Relaxed structures: Ima2 Ba2In2O5(100) on F-43m InP(110)

2 cells of Ba2In2O5(100) on 3 of InP(110), with [001] along [001]; the film is strained by +2.2% and −1.2% in the plane and −0.4% along its normal. The learned potential PET-MAD placed the film on the substrate, for up to three pairs of terminations. DFT then relaxed up to 6 Å on each side of the interface, with the rest of the substrate held and the rest of the film rigid, and the same atoms of each slab alone.

The interface (24 Ba, 57 In, 60 O and 33 P atoms), relaxed in r2SCAN+rVV10:
174
Lattice="0 5.886 0 -12.4861 0 0 0 0 61.44" pbc="T T F"
P -10.407 4.235 6.845
P -6.245 4.235 6.845
P -2.083 4.235 6.845
In -8.327 5.468 7.506
In -4.165 5.468 7.506
In -0.003 5.468 7.506
In -10.403 2.93 9.066
In -6.24 2.93 9.066
In -2.079 2.93 9.066
P -12.484 1.466 9.166
P -8.322 1.466 9.166
P -4.16 1.466 9.166
P -10.404 4.383 11.2
P -6.242 4.383 11.2
P -2.08 4.383 11.2
In -12.484 5.865 11.259
In -8.322 5.865 11.259
In -4.16 5.865 11.259
P -8.324 1.472 13.306
P -4.162 1.472 13.306
P 0 1.472 13.306
In -10.405 2.943 13.306
In -6.243 2.943 13.306
In -2.081 2.943 13.306
In -8.324 0 15.387
In -4.162 0 15.387
In 0 0 15.387
P -10.405 4.415 15.387
P -6.243 4.415 15.387
P -2.081 4.415 15.387
P -8.324 1.472 17.468
P -4.162 1.472 17.468
P 0 1.472 17.468
In -10.405 2.943 17.468
In -6.243 2.943 17.468
In -2.081 2.943 17.468
In -8.324 0 19.549
In -4.162 0 19.549
In 0 0 19.549
P -10.405 4.415 19.549
P -6.243 4.415 19.549
P -2.081 4.415 19.549
P -8.324 1.472 21.63
P -4.162 1.472 21.63
P 0 1.472 21.63
In -10.405 2.943 21.63
In -6.243 2.943 21.63
In -2.081 2.943 21.63
P -10.393 4.432 23.711
P -6.221 4.397 23.715
P -2.124 4.426 23.69
In -8.301 5.879 23.71
In -0.018 5.851 23.665
In -4.174 0.067 23.799
P -0.039 1.588 25.623
In -2.253 2.919 25.734
P -8.321 1.468 25.791
In -10.383 2.949 25.78
In -6.117 2.87 25.764
P -4.149 1.277 26.069
In -12.326 5.858 27.496
P -6.284 4.476 27.781
P -2.013 4.459 27.809
In -8.529 5.772 27.789
P -10.533 4.159 28.037
In -4.143 5.715 28.79
In -0.458 2.934 29.071
O -12.169 1.083 29.248
In -6.88 2.536 29.183
O -8.389 1.115 29.445
O -5.164 1.454 29.521
O -3.586 5.465 30.872
O -0.977 3.023 31.041
O -7.231 3.179 31.104
Ba -9.903 2.628 31.193
Ba -3.742 2.791 31.286
Ba -6.725 5.76 31.291
Ba -0.862 5.767 31.303
O -11.54 4.306 32.945
O -11.515 1.342 32.982
O -8.501 1.285 33.142
O -5.324 1.348 33.058
O -5.343 4.285 33.137
O -2.217 1.325 33.233
In -6.916 2.825 33.182
In -0.654 2.828 33.161
In -3.768 5.72 33.168
O -8.518 4.263 33.398
O -2.183 4.298 33.44
In -10.03 5.72 33.352
Ba -10.138 2.817 34.982
Ba -3.895 2.817 34.982
Ba -6.808 5.766 34.987
Ba -0.565 5.766 34.987
O -6.578 2.705 35.447
O -0.335 2.705 35.447
O -10.39 5.625 35.453
O -4.147 5.625 35.453
In -9.645 0.04 37.332
In -3.402 0.04 37.332
O -9.207 2.089 37.333
O -2.964 2.089 37.333
In -7.315 2.979 37.332
In -1.072 2.979 37.332
O -7.752 5.031 37.332
O -1.509 5.031 37.332
O -6.575 2.7 39.214
O -0.332 2.7 39.214
O -10.391 5.624 39.211
O -4.148 5.624 39.211
Ba -10.14 2.822 39.683
Ba -3.898 2.822 39.683
Ba -6.807 5.765 39.676
Ba -0.564 5.765 39.676
O -8.494 1.344 41.344
O -2.251 1.344 41.344
O -8.449 4.292 41.351
O -2.206 4.292 41.351
In -6.914 2.798 41.488
In -0.671 2.798 41.488
In -10.035 5.743 41.489
In -3.792 5.743 41.489
O -11.572 1.348 41.628
O -5.328 1.348 41.628
O -11.614 4.285 41.633
O -5.371 4.285 41.633
Ba -9.929 2.823 43.302
Ba -3.686 2.823 43.302
Ba -7.017 5.76 43.296
Ba -0.774 5.76 43.296
O -7.269 2.683 43.767
O -1.025 2.683 43.767
O -9.7 5.648 43.761
O -3.457 5.648 43.761
In -10.437 0.036 45.646
In -4.194 0.036 45.646
O -10.873 2.088 45.646
O -4.63 2.088 45.646
In -6.523 2.983 45.647
In -0.28 2.983 45.647
O -12.329 5.032 45.647
O -6.086 5.032 45.647
O -7.269 2.681 47.526
O -1.026 2.681 47.526
O -9.696 5.644 47.528
O -3.453 5.644 47.528
Ba -9.928 2.822 47.99
Ba -3.685 2.822 47.99
Ba -7.019 5.765 47.997
Ba -0.776 5.765 47.997
O -11.616 4.255 49.637
O -5.373 4.255 49.637
O -11.602 1.35 49.686
O -5.359 1.35 49.686
In -6.906 2.801 49.673
In -0.663 2.801 49.673
O -8.38 4.279 49.947
O -2.137 4.279 49.947
In -9.98 5.749 49.889
In -3.737 5.749 49.889
O -8.427 1.368 49.989
O -2.184 1.368 49.989
Ba -6.636 5.739 51.602
Ba -0.393 5.739 51.602
Ba -10.173 2.862 51.74
Ba -3.93 2.862 51.74
O -10.356 5.625 51.927
O -4.113 5.625 51.927
O -6.473 2.818 52.419
O -0.23 2.818 52.419
In -7.646 2.797 53.949
In -1.403 2.797 53.949
O -9.407 2.782 54.578
O -3.164 2.782 54.578

The strained slab of Ima2 Ba2In2O5(100) alone (24 Ba, 24 In and 60 O atoms), relaxed in r2SCAN+rVV10:
108
Lattice="0 5.886 0 -12.4861 0 0 0 0 40.32" pbc="T T F"
O -3.163 3.533 7.237
O -5.982 0.025 7.619
In -1.196 3.493 7.599
O -11.996 4.429 7.627
In -4.188 5.244 7.712
O -3.187 5.77 9.414
O -0.942 2.608 9.462
Ba -10.498 3.158 9.468
O -9.899 5.692 9.572
Ba -0.431 0.03 9.749
Ba -7.3 5.792 9.739
Ba -3.639 2.608 9.863
O -5.412 4.237 11.321
O -5.397 1.31 11.424
O -11.579 1.433 11.583
O -11.698 4.33 11.559
In -3.79 5.69 11.586
In -10.038 5.797 11.647
In -0.722 2.815 11.72
O -8.403 1.334 11.827
In -6.918 2.807 11.823
O -2.308 4.211 11.844
O -8.435 4.252 11.762
O -2.295 1.32 11.865
Ba -10.142 2.817 13.458
Ba -3.898 2.817 13.458
Ba -6.811 5.766 13.464
Ba -0.568 5.766 13.464
O -6.582 2.705 13.923
O -0.339 2.705 13.923
O -10.393 5.625 13.929
O -4.15 5.625 13.929
In -9.648 0.04 15.809
In -3.405 0.04 15.809
O -9.211 2.089 15.809
O -2.968 2.089 15.809
In -7.318 2.979 15.808
In -1.075 2.979 15.808
O -7.755 5.031 15.808
O -1.512 5.031 15.808
O -6.578 2.7 17.69
O -0.335 2.7 17.69
O -10.394 5.624 17.688
O -4.151 5.624 17.688
Ba -10.144 2.822 18.159
Ba -3.901 2.822 18.159
Ba -6.81 5.765 18.152
Ba -0.567 5.765 18.152
O -8.497 1.343 19.82
O -2.254 1.343 19.82
O -8.452 4.291 19.827
O -2.209 4.291 19.827
In -6.917 2.797 19.965
In -0.674 2.797 19.965
In -10.038 5.742 19.965
In -3.795 5.742 19.965
O -11.575 1.347 20.104
O -5.332 1.347 20.104
O -11.618 4.285 20.109
O -5.375 4.285 20.109
Ba -9.932 2.823 21.778
Ba -3.689 2.823 21.778
Ba -7.02 5.76 21.773
Ba -0.777 5.76 21.773
O -7.272 2.682 22.243
O -1.029 2.682 22.243
O -9.703 5.648 22.237
O -3.46 5.648 22.237
In -10.44 0.036 24.122
In -4.197 0.036 24.122
O -10.877 2.088 24.123
O -4.633 2.088 24.123
In -6.527 2.983 24.123
In -0.284 2.983 24.123
O -12.332 5.032 24.123
O -6.089 5.032 24.123
O -7.273 2.681 26.002
O -1.03 2.681 26.002
O -9.7 5.643 26.004
O -3.456 5.643 26.004
Ba -9.932 2.822 26.467
Ba -3.689 2.822 26.467
Ba -7.022 5.765 26.474
Ba -0.779 5.765 26.474
In -6.91 2.8 28.149
In -0.667 2.8 28.149
O -11.62 4.255 28.113
O -5.377 4.255 28.113
O -11.606 1.35 28.162
O -5.363 1.35 28.162
O -8.384 4.279 28.423
O -2.14 4.279 28.423
In -9.983 5.749 28.366
In -3.74 5.749 28.366
O -8.43 1.367 28.465
O -2.187 1.367 28.465
Ba -6.64 5.739 30.079
Ba -0.396 5.739 30.079
Ba -10.177 2.862 30.217
Ba -3.934 2.862 30.217
O -10.36 5.624 30.403
O -4.117 5.624 30.403
O -6.476 2.817 30.895
O -0.233 2.817 30.895
In -7.65 2.797 32.425
In -1.407 2.797 32.425
O -9.41 2.781 33.054
O -3.167 2.781 33.054
